Relaxed structures from a DFT study of Mo(N(CH3)2)2(NH3) adsorbed on Mo/N-terminated β-Mo2N(001)

They can include metastable forms and reference structures, such as a clean host or a free molecule. Learned potentials proposed many of the starting structures, and made any amorphous part.

A slab (C4H15Mo73N39), relaxed in rev-vdW-DF2 with the first 72 atoms held:
131
Lattice="12.0037 0 0 -3.0009 9.0027 0 0 0 27.5" pbc="T T F"
Mo 1.511 1.5 6
Mo 7.512 1.5 6
Mo -1.49 4.501 6
Mo 4.511 4.501 6
Mo 1.51 7.502 6
Mo 7.512 7.502 6
N 0.01 0 6.094
N 6.012 0 6.094
N 3.011 3.001 6.094
N 9.013 3.001 6.094
N 0.01 6.002 6.094
N 6.012 6.002 6.094
Mo 4.511 1.5 6.189
Mo 10.513 1.5 6.189
Mo 1.511 4.501 6.189
Mo 7.512 4.501 6.189
Mo -1.49 7.502 6.189
Mo 4.511 7.502 6.189
Mo 3.011 0 7.997
Mo 9.013 0 7.997
Mo 0.01 3.001 7.997
Mo 6.012 3.001 7.997
Mo 3.011 6.002 7.997
Mo 9.013 6.002 7.997
N 1.511 1.5 8.091
N 7.512 1.5 8.091
N -1.49 4.501 8.091
N 4.511 4.501 8.091
N 1.51 7.502 8.091
N 7.512 7.502 8.091
Mo 0.01 0 8.185
Mo 6.012 0 8.185
Mo 3.011 3.001 8.185
Mo 9.013 3.001 8.185
Mo 0.01 6.002 8.185
Mo 6.012 6.002 8.185
Mo 4.511 1.5 9.993
Mo 10.513 1.5 9.993
Mo 1.511 4.501 9.993
Mo 7.512 4.501 9.993
Mo -1.49 7.502 9.993
Mo 4.511 7.502 9.993
N 3.011 0 10.088
N 9.013 0 10.088
N 0.01 3.001 10.088
N 6.012 3.001 10.088
N 3.011 6.002 10.088
N 9.013 6.002 10.088
Mo 1.511 1.5 10.182
Mo 7.512 1.5 10.182
Mo -1.49 4.501 10.182
Mo 4.511 4.501 10.182
Mo 1.51 7.502 10.182
Mo 7.512 7.502 10.182
Mo 0.01 0 11.99
Mo 6.012 0 11.99
Mo 3.011 3.001 11.99
Mo 9.013 3.001 11.99
Mo 0.01 6.002 11.99
Mo 6.012 6.002 11.99
N 4.511 1.5 12.084
N 10.513 1.5 12.084
N 1.511 4.501 12.084
N 7.512 4.501 12.084
N -1.49 7.502 12.084
N 4.511 7.502 12.084
Mo 3.011 0 12.178
Mo 9.013 0 12.178
Mo 0.01 3.001 12.178
Mo 6.012 3.001 12.178
Mo 3.011 6.002 12.178
Mo 9.013 6.002 12.178
N 3.012 3 14.035
Mo 4.534 4.461 14.047
N 0.013 6.005 14.029
N 6.011 6.001 14.049
N 3.026 8.99 14.045
N 0.001 0.015 14.063
N 9.015 3.004 14.067
Mo 1.474 7.523 14.052
Mo 1.518 1.545 14.18
Mo 7.53 1.482 14.17
Mo -1.456 4.518 14.172
Mo 7.495 7.513 14.167
Mo 4.588 7.568 14.227
Mo 4.509 1.477 14.251
Mo 10.486 1.481 14.259
Mo 1.465 4.459 14.255
Mo 7.5 4.487 14.258
Mo -1.494 7.518 14.251
Mo 6.038 0.042 16.042
Mo 6.017 2.992 15.959
Mo 0.064 3.063 16.047
Mo 8.983 5.997 15.972
Mo 0.017 8.999 15.955
Mo 6 8.981 15.997
Mo 2.941 2.977 16.147
Mo 8.983 2.999 16.06
N 4.57 4.484 16.142
Mo -0.014 5.931 16.141
Mo 6.059 6.03 16.052
Mo -2.986 8.971 16.052
N 1.506 7.553 16.155
N 1.481 1.448 16.326
N 10.449 4.487 16.305
Mo 2.918 5.906 16.271
N 7.535 1.492 16.363
N 7.519 7.518 16.364
Mo 1.831 4.821 17.94
N 3.1 3.117 18.336
N 0.098 6.061 18.327
H 5.015 4.04 18.426
H 0.988 7.988 18.428
H 1.327 2.027 18.774
H 5.003 2.281 18.796
H -0.951 4.263 18.762
H -0.781 7.941 18.772
C 4.445 3.234 18.909
C 0.182 7.405 18.899
H -1.898 5.754 19.022
H 2.848 1.159 19.132
C 2.353 2.148 19.15
C -0.888 5.303 19.113
H 3.496 6.138 19.6
N 2.655 5.631 19.902
H 4.402 3.445 20
H 0.372 7.371 19.997
H 2.312 2.475 20.21
H -0.615 5.307 20.188
H 2.042 6.305 20.369
H 2.943 4.93 20.591

A slab (C4H15Mo73N39), relaxed in rev-vdW-DF2 with the first 72 atoms held:
131
Lattice="12.0037 0 0 -3.0009 9.0027 0 0 0 27.5" pbc="T T F"
Mo 1.511 1.5 6
Mo 7.512 1.5 6
Mo -1.49 4.501 6
Mo 4.511 4.501 6
Mo 1.51 7.502 6
Mo 7.512 7.502 6
N 0.01 0 6.094
N 6.012 0 6.094
N 3.011 3.001 6.094
N 9.013 3.001 6.094
N 0.01 6.002 6.094
N 6.012 6.002 6.094
Mo 4.511 1.5 6.189
Mo 10.513 1.5 6.189
Mo 1.511 4.501 6.189
Mo 7.512 4.501 6.189
Mo -1.49 7.502 6.189
Mo 4.511 7.502 6.189
Mo 3.011 0 7.997
Mo 9.013 0 7.997
Mo 0.01 3.001 7.997
Mo 6.012 3.001 7.997
Mo 3.011 6.002 7.997
Mo 9.013 6.002 7.997
N 1.511 1.5 8.091
N 7.512 1.5 8.091
N -1.49 4.501 8.091
N 4.511 4.501 8.091
N 1.51 7.502 8.091
N 7.512 7.502 8.091
Mo 0.01 0 8.185
Mo 6.012 0 8.185
Mo 3.011 3.001 8.185
Mo 9.013 3.001 8.185
Mo 0.01 6.002 8.185
Mo 6.012 6.002 8.185
Mo 4.511 1.5 9.993
Mo 10.513 1.5 9.993
Mo 1.511 4.501 9.993
Mo 7.512 4.501 9.993
Mo -1.49 7.502 9.993
Mo 4.511 7.502 9.993
N 3.011 0 10.088
N 9.013 0 10.088
N 0.01 3.001 10.088
N 6.012 3.001 10.088
N 3.011 6.002 10.088
N 9.013 6.002 10.088
Mo 1.511 1.5 10.182
Mo 7.512 1.5 10.182
Mo -1.49 4.501 10.182
Mo 4.511 4.501 10.182
Mo 1.51 7.502 10.182
Mo 7.512 7.502 10.182
Mo 0.01 0 11.99
Mo 6.012 0 11.99
Mo 3.011 3.001 11.99
Mo 9.013 3.001 11.99
Mo 0.01 6.002 11.99
Mo 6.012 6.002 11.99
N 4.511 1.5 12.084
N 10.513 1.5 12.084
N 1.511 4.501 12.084
N 7.512 4.501 12.084
N -1.49 7.502 12.084
N 4.511 7.502 12.084
Mo 3.011 0 12.178
Mo 9.013 0 12.178
Mo 0.01 3.001 12.178
Mo 6.012 3.001 12.178
Mo 3.011 6.002 12.178
Mo 9.013 6.002 12.178
N -0.002 0.022 14.048
N 9.007 2.999 14.041
N 3.03 8.991 14.039
Mo 1.532 1.5 14.146
N 3.022 2.995 14.059
Mo -1.484 4.512 14.094
Mo 4.519 4.476 14.146
N 0.001 6.008 14.068
N 6.01 5.999 14.053
Mo 1.501 7.494 14.096
Mo 4.508 1.489 14.249
Mo 7.522 1.493 14.157
Mo 7.51 4.499 14.249
Mo -1.484 7.512 14.244
Mo 4.558 7.54 14.25
Mo 7.501 7.512 14.15
Mo 10.467 1.463 14.25
Mo 1.496 4.515 14.255
Mo 3.013 0.008 15.973
Mo 6.016 0.053 16.031
Mo 6.012 3.005 15.989
Mo 8.962 2.983 16.036
Mo 6.069 6.005 16.045
Mo 9.005 5.997 15.972
Mo -2.98 8.946 16.034
Mo 6.015 8.999 15.98
Mo -0.003 2.979 16.064
Mo 2.935 3.059 16.078
Mo 3.043 6.003 16.064
N 10.438 4.516 16.193
Mo 0.13 5.892 16.247
N 1.506 7.568 16.199
N 1.506 1.458 16.268
N 7.516 1.49 16.348
N 4.564 4.486 16.261
N 7.509 7.514 16.341
Mo 1.311 4.7 17.88
N -0.045 3.065 18.263
N 2.956 6.04 18.263
H 10.166 4.19 18.49
H 1.85 7.845 18.494
H 1.624 1.799 18.649
H 4.205 4.357 18.646
H 9.978 2.41 18.695
H 3.635 8.015 18.686
H 0.027 1.025 18.889
C 10.643 3.282 18.879
H 4.992 5.943 18.901
C 2.757 7.359 18.876
C 0.6 1.97 19.004
C 4.04 5.379 19.007
H -0.078 5.969 19.803
H 10.726 3.371 19.984
N 0.692 5.312 19.979
H 2.677 7.28 19.983
H 0.63 2.202 20.09
H 3.8 5.344 20.091
H 1.409 5.812 20.511
H 0.326 4.555 20.562

A slab (C4H15Mo73N39), relaxed in rev-vdW-DF2 with the first 72 atoms held:
131
Lattice="12.0037 0 0 -3.0009 9.0027 0 0 0 27.5" pbc="T T F"
Mo 1.511 1.5 6
Mo 7.512 1.5 6
Mo -1.49 4.501 6
Mo 4.511 4.501 6
Mo 1.51 7.502 6
Mo 7.512 7.502 6
N 0.01 0 6.094
N 6.012 0 6.094
N 3.011 3.001 6.094
N 9.013 3.001 6.094
N 0.01 6.002 6.094
N 6.012 6.002 6.094
Mo 4.511 1.5 6.189
Mo 10.513 1.5 6.189
Mo 1.511 4.501 6.189
Mo 7.512 4.501 6.189
Mo -1.49 7.502 6.189
Mo 4.511 7.502 6.189
Mo 3.011 0 7.997
Mo 9.013 0 7.997
Mo 0.01 3.001 7.997
Mo 6.012 3.001 7.997
Mo 3.011 6.002 7.997
Mo 9.013 6.002 7.997
N 1.511 1.5 8.091
N 7.512 1.5 8.091
N -1.49 4.501 8.091
N 4.511 4.501 8.091
N 1.51 7.502 8.091
N 7.512 7.502 8.091
Mo 0.01 0 8.185
Mo 6.012 0 8.185
Mo 3.011 3.001 8.185
Mo 9.013 3.001 8.185
Mo 0.01 6.002 8.185
Mo 6.012 6.002 8.185
Mo 4.511 1.5 9.993
Mo 10.513 1.5 9.993
Mo 1.511 4.501 9.993
Mo 7.512 4.501 9.993
Mo -1.49 7.502 9.993
Mo 4.511 7.502 9.993
N 3.011 0 10.088
N 9.013 0 10.088
N 0.01 3.001 10.088
N 6.012 3.001 10.088
N 3.011 6.002 10.088
N 9.013 6.002 10.088
Mo 1.511 1.5 10.182
Mo 7.512 1.5 10.182
Mo -1.49 4.501 10.182
Mo 4.511 4.501 10.182
Mo 1.51 7.502 10.182
Mo 7.512 7.502 10.182
Mo 0.01 0 11.99
Mo 6.012 0 11.99
Mo 3.011 3.001 11.99
Mo 9.013 3.001 11.99
Mo 0.01 6.002 11.99
Mo 6.012 6.002 11.99
N 4.511 1.5 12.084
N 10.513 1.5 12.084
N 1.511 4.501 12.084
N 7.512 4.501 12.084
N -1.49 7.502 12.084
N 4.511 7.502 12.084
Mo 3.011 0 12.178
Mo 9.013 0 12.178
Mo 0.01 3.001 12.178
Mo 6.012 3.001 12.178
Mo 3.011 6.002 12.178
Mo 9.013 6.002 12.178
N 3.014 3.003 14.041
N 9.006 3.006 14.027
Mo -1.471 4.484 14.04
N 0.002 0.004 14.051
N 6.028 0.013 14.053
Mo 1.57 1.439 14.081
N 0 6.002 14.067
N 6.009 6.007 14.068
Mo 1.511 7.506 14.077
Mo 7.532 1.522 14.184
Mo 4.495 4.517 14.17
Mo 7.475 7.545 14.17
Mo 4.496 1.477 14.256
Mo 10.46 1.483 14.26
Mo 1.518 4.538 14.27
Mo 7.501 4.481 14.264
Mo -1.454 7.504 14.267
Mo 4.509 7.507 14.261
Mo 8.958 6.083 15.92
Mo 6.002 0.018 16.047
Mo 8.986 0.002 15.985
Mo 3.025 2.976 16.031
Mo 5.994 3.018 15.976
Mo 3.016 6.012 15.963
Mo 0.003 8.995 15.981
Mo 9 8.981 16.04
Mo 0.077 2.944 16.078
Mo 8.958 2.923 16.137
N 10.291 4.617 16.124
Mo 6.027 5.994 16.055
Mo 0.068 5.918 16.227
N 1.503 7.508 16.2
N 1.538 1.456 16.289
N 4.504 4.502 16.333
N 7.445 1.477 16.363
N 7.444 7.564 16.374
Mo -0.779 4.076 17.917
H 2.402 4.65 18.23
N 9.265 3.111 18.311
N 0.571 5.703 18.337
H 2.581 6.461 18.328
H 8.339 5.015 18.526
H 9.985 1.138 18.596
C 1.987 5.57 18.673
H 8.245 1.362 18.97
C 9.246 1.831 19.029
H 7.328 3.642 19.035
C 8.366 4.034 19.023
H -1.096 6.844 18.991
H 0.465 7.701 19.073
C -0.028 6.718 19.22
H 0.736 2.447 19.414
N 0.066 3.122 19.805
H 2.159 5.535 19.77
H 9.465 1.966 20.112
H 8.692 4.177 20.076
H 0.085 6.438 20.289
H -0.598 2.594 20.381
H 0.589 3.753 20.42
